Relaxed point defects in CsSi4Pt4Pd2 (I4/mmm)

Each is one defect in a periodic cell, named by the atoms that it adds and removes. Nearby atoms may have rearranged, and its site needn't be the most stable one. Unless it was free, the lattice is the bulk crystal's, which may come from another functional.

One interstitial He atom (Cs2HePd4Pt8Si8), relaxed in r2SCAN with the lattice free:
23
Lattice="3.9499 3.9499 0.0145 3.9496 -3.9496 0 -9.902 9.8459 -14.4559" pbc="T T T"
Cs -5.926 9.868 -13.83
Si -7.904 7.89 -11.724
Si -3.956 7.889 -11.716
Pt -3.957 5.912 -10.301
Pt -5.932 7.887 -10.301
Pt -1.982 7.888 -10.295
Pt -3.956 9.862 -10.295
Si -5.935 5.91 -8.831
Si -1.984 5.911 -8.829
Pd -1.987 3.933 -7.334
Pd -3.962 5.908 -7.334
Pd -0.013 5.906 -7.327
Pd -1.989 7.882 -7.327
Si -0.017 3.929 -5.82
Si -0.016 7.879 -5.826
Pt -0.018 1.948 -4.365
Pt -1.998 3.928 -4.365
Pt 1.96 3.925 -4.359
Pt -0.02 5.905 -4.359
Si 1.956 1.952 -2.927
Si 1.951 5.896 -2.93
He 3.907 -0.047 -1.96
Cs 3.95 3.946 -0.368
